Relaxed structures: amorphous Co64Y18C10B8

A learned potential made each cell by melting and quenching, and DFT then relaxed it at 0 K.

A cell of the glass, with its volume free (8 B, 10 C, 64 Co and 18 Y atoms), relaxed in r2SCAN:
100
Lattice="10.9355 0 0 0 10.9355 0 0 0 10.9355" pbc="T T T"
Co 8.746 9.047 0.014
Y 5.943 8.756 0.341
B 2.093 9.952 0.297
Co 10.109 3.031 0.392
Y 8.053 4.622 0.363
Y 4.156 4.246 0.596
C 10.519 8.76 0.586
C 0.334 4.436 0.666
Co 7.256 0.141 1.071
Y 10.056 0.311 1.071
Co 1.5 5.75 1.127
Co 3.657 6.972 1.077
Co 1.3 8.194 1.089
Y 4.283 0.869 1.344
C 8.421 2.237 1.327
Co 6.568 2.594 1.522
Co 5.932 6.326 1.519
Co 8.11 7.045 1.574
Co 3.432 9.254 1.686
Co 10.24 5.441 2.1
Co 10.061 8.095 2.275
C 0.724 6.901 2.411
Y 1.297 2.838 2.489
Co 7.964 9.269 2.506
B 4.562 7.841 2.675
Co 9.325 3.009 2.78
Co 4.239 5.727 3.08
Co 2.495 7.35 3.163
Co 5.652 9.553 3.172
Y 1.234 9.878 3.201
Co 4.838 2.813 3.335
C 3.466 4.063 3.407
Co 6.501 7.381 3.476
Y 7.345 0.93 3.701
Y 7.128 4.595 3.739
Co 3.791 0.329 3.848
B 3.718 9.192 3.766
Co 10.208 0.973 3.975
Co 0.217 7.106 4.219
Co 8.68 7.398 4.246
Co 9.713 5.029 4.331
Co 2.041 5.207 4.327
Co 9.475 9.735 4.285
B 7.339 9.105 4.495
Co 2.9 2.865 4.723
Co 4.598 7.528 4.733
Co 0.255 3.3 4.898
C 4.361 1.668 5.042
Co 8.786 2.764 5.213
Co 2.507 8.331 5.366
C 1.496 6.73 5.515
C 10.358 1.798 5.578
Co 6.023 2.443 5.637
Y 1.781 0.692 5.831
Y 4.432 4.828 5.784
Y 5.156 10.257 5.977
Co 0.286 5.35 6.132
C 7.298 3.576 6.17
Co 10.012 0.159 6.397
Co 9.353 6.563 6.396
Co 8.324 9.441 6.367
Co 1.877 3.727 6.635
Y 6.809 7.158 6.779
Co 8.754 4.433 6.913
Y 0.16 8.519 6.873
Co 3.946 2.168 6.957
Co 4.143 7.633 7.049
Co 2.397 6.13 7.066
Co 10.662 2.664 7.252
Y 7.776 1.191 7.499
Co 2.676 9.33 7.637
Co 0.74 0.158 8.249
Co 3.36 0.461 8.332
Co 1.848 2.307 8.45
Y 6.152 3.757 8.467
Co 3.211 4.233 8.547
Co 5.031 9.2 8.514
Co 4.586 6.087 8.639
Co 7.291 9.44 8.619
Co 9.127 8 8.682
Co 8.511 5.82 8.757
Co 9.025 3.347 8.905
Co 9.501 10.475 8.86
Y 0.265 5.043 8.986
Co 10.538 1.737 9.439
B 2.022 10.082 9.422
Co 5.839 0.442 9.646
Co 4.027 2.194 9.664
Y 2.548 7.437 9.723
Co 6.468 6.324 9.859
Co 0.301 9.279 9.908
B 7.784 10.736 10.108
Co 3.828 10.146 10.216
Co 7.917 1.828 10.426
B 8.231 7.161 10.36
Co 1.796 0.917 10.452
B 5.878 2.213 10.647
Co 1.568 3.236 10.664
C 4.806 6.515 10.651
Co 10.167 6.997 10.875

A cell of the glass, with its volume free (8 B, 10 C, 64 Co and 18 Y atoms), relaxed in r2SCAN:
100
Lattice="10.9687 0 0 0 10.9687 0 0 0 10.9687" pbc="T T T"
Co 1.117 2.522 0.019
Co 4.123 9.103 0.19
C 10.544 1.414 0.32
Co 8.522 1.708 0.571
Y 5.974 5.658 0.633
Y 5.636 0.883 0.79
C 4.172 7.378 1.133
Co 0.107 8.808 1.056
Co 2.946 5.44 1.21
Co 0.586 6.446 1.192
Co 7.776 9.841 1.243
Co 8.899 4.21 1.347
Co 9.983 10.84 1.296
Y 1.96 10.963 1.254
Co 5.982 8.345 1.365
B 6.993 3.225 1.565
Co 2.674 2.978 1.719
Y 8.796 7.148 1.689
Co 2.402 7.85 1.704
Co 0.729 4.232 1.791
Co 10.439 2.273 1.989
Co 4.972 3.569 2.051
B 8.393 2.548 2.354
C 6.559 10.443 2.649
C 0.328 9.687 2.674
Co 4.423 6.435 2.806
Co 8.207 0.62 2.956
B 1.357 5.954 3.053
Co 9.526 9.422 3.185
Co 7.537 4.727 3.251
Co 0.459 7.777 3.276
Y 4.386 9.172 3.335
Co 10.248 5.211 3.381
Co 6.631 2.513 3.466
Co 2.979 4.741 3.46
Co 7.332 9.008 3.543
Co 6.507 6.888 3.626
Co 10.666 0.497 3.691
Co 1.715 10.027 3.778
Y 3.795 1.526 3.86
Co 9.186 2.808 4.084
Co 5.374 4.433 4.307
Co 6.247 0.218 4.368
Y 1.019 3.095 4.396
Co 2.514 7.314 4.371
B 8.773 4.686 4.75
C 1.205 0.548 4.844
B 7.913 1.461 4.864
Co 0.92 5.828 5.18
Co 4.673 6.587 5.18
Y 9.205 7.309 5.169
Co 8.632 10.383 5.164
Co 5.871 2.255 5.642
Co 6.999 5.791 5.676
C 3.561 8.354 5.705
Co 3.189 4.734 5.766
Co 3.582 10.343 5.786
B 2.075 0.945 5.999
Co 7.827 3.413 6.045
Co 10.131 4.425 6.082
Y 6.225 9.045 6.161
Y 0.991 9.207 6.255
Y 10.188 1.41 6.383
Co 3.591 2.28 6.356
C 9.475 9.415 6.585
Co 7.386 0.87 6.71
Co 5.264 4.192 6.725
Co 2.983 6.866 6.831
Co 5.034 0.565 7.077
C 7.309 7.201 7.187
Co 5.52 6.564 7.549
C 3.959 5.424 7.656
Co 3.662 9.004 7.712
Co 8.834 8.069 7.767
Co 2.688 0.475 7.861
Y 0.299 6.187 7.925
Co 8.75 10.457 7.899
Co 6.765 2.708 8.096
Y 2.247 3.522 8.206
Y 7.886 5.283 8.348
Co 6.542 0.334 8.811
Co 4.72 2.096 8.968
Co 5.077 4.489 8.994
Co 4.388 10.557 9.317
B 9.479 7.307 9.403
Y 0.126 10.847 9.437
Y 6.629 8.559 9.515
Y 9.803 3.081 9.551
Co 2.319 9.303 9.616
Y 3.337 6.741 9.733
B 7.36 1.795 9.849
Co 2.802 1.398 10.015
Co 0.566 7.739 10.115
Co 8.24 10.908 10.173
Co 9.389 8.975 10.416
Co 1.257 4.829 10.538
Co 9.952 5.792 10.452
Co 7.117 3.543 10.576
C 8.418 4.885 10.695
Co 3.814 3.607 10.759

A cell of the glass, with its volume free (8 B, 10 C, 64 Co and 18 Y atoms), relaxed in r2SCAN:
100
Lattice="10.9438 0 0 0 10.9438 0 0 0 10.9438" pbc="T T T"
Co 2.141 3.729 0.145
Co 10.661 8.288 0.259
Y 5.566 8.363 0.42
Co 8.393 7.958 0.515
Co 1.639 1.281 0.588
Co 8.506 2.537 0.693
Co 10.67 3.623 0.754
Co 4.702 0.354 0.997
C 0.689 6.962 1.142
Co 4.032 2.692 1.197
B 5.492 4.188 1.175
Co 9.693 6.12 1.245
Y 3.391 5.904 1.483
Co 10.894 10.413 1.473
C 7.797 6.578 1.617
Y 7.684 10.793 1.617
Co 8.274 4.483 1.757
Co 10.428 1.668 1.948
Co 0.959 5.372 2.033
Co 6.375 2.74 2.101
B 2.98 1.376 2.279
Co 6.317 5.636 2.375
Y 2.655 9.548 2.387
Co 1.672 3.025 2.463
B 1.326 0.936 2.621
Co 7.304 7.971 2.832
Co 8.467 2.059 3.096
Co 4.974 7.453 3.137
Co 5.395 9.701 3.072
Co 4.819 1.12 3.198
Y 10.236 7.986 3.184
B 9.638 0.436 3.461
C 1.885 4.516 3.514
Y 10.139 4.415 3.837
Y 4.364 3.763 3.89
Co 7.303 4.062 3.967
Co 0.39 10.366 3.956
B 6.58 2.17 4.058
Co 0.1 1.706 4.159
Co 2.523 0.911 4.259
Co 8.475 10.071 4.418
C 8.149 8.258 4.513
Co 7.818 6.411 4.663
Co 6.519 0.315 4.767
Y 2.035 6.472 4.843
Co 5.469 6.209 5
Co 4.016 8.346 5.038
Co 4.319 10.552 4.972
Co 6.411 8.667 5.182
C 6.605 4.791 5.508
Co 2.006 9.492 5.545
Y 8.874 1.867 5.752
Co 9.966 6.511 5.786
Co 6.469 2.946 5.91
Y 1.707 3.163 5.879
Co 4.489 1.678 6.042
Co 10.617 9.333 6.072
Co 0.391 0.561 6.215
Co 8.319 4.69 6.341
Co 8.65 8.231 6.408
B 5.106 7.503 6.497
Co 2.562 0.683 6.667
Co 0.155 5.104 7.043
Co 6.982 6.682 6.998
Co 0.722 7.525 7.193
Co 3.1 7.703 7.158
Y 4.859 4.78 7.334
C 5.744 2.042 7.416
Y 7.468 10.465 7.454
Co 1.389 9.816 7.837
Y 4.307 10.036 7.792
Co 2.174 5.737 7.904
C 7.861 4.901 8.086
Co 9.075 6.291 8.192
Co 10.104 0.09 8.252
Co 6.993 3.266 8.361
Co 5.413 7.652 8.444
Co 10.236 8.634 8.594
Co 1.196 1.161 8.69
Y 9.673 3.157 8.653
Co 1.484 3.619 8.696
B 6.238 1.464 8.773
Co 7.674 8.146 8.963
Y 3.776 2.091 9.167
C 6.149 9.237 9.182
C 2.851 4.657 9.405
Co 3.978 6.288 9.383
Co 8.036 1.214 9.715
C 9.248 7.472 9.764
Y 0.244 5.765 9.923
Y 2.276 8.198 9.949
Co 5.938 10.89 9.998
Co 9.022 9.941 10.136
B 0.771 2.572 10.185
Co 0.627 10.267 10.164
Y 7.16 5.481 10.289
Co 4.43 4.376 10.468
Co 3.029 10.726 10.452
Co 10.229 1.152 10.581
Co 6.268 2.496 10.702
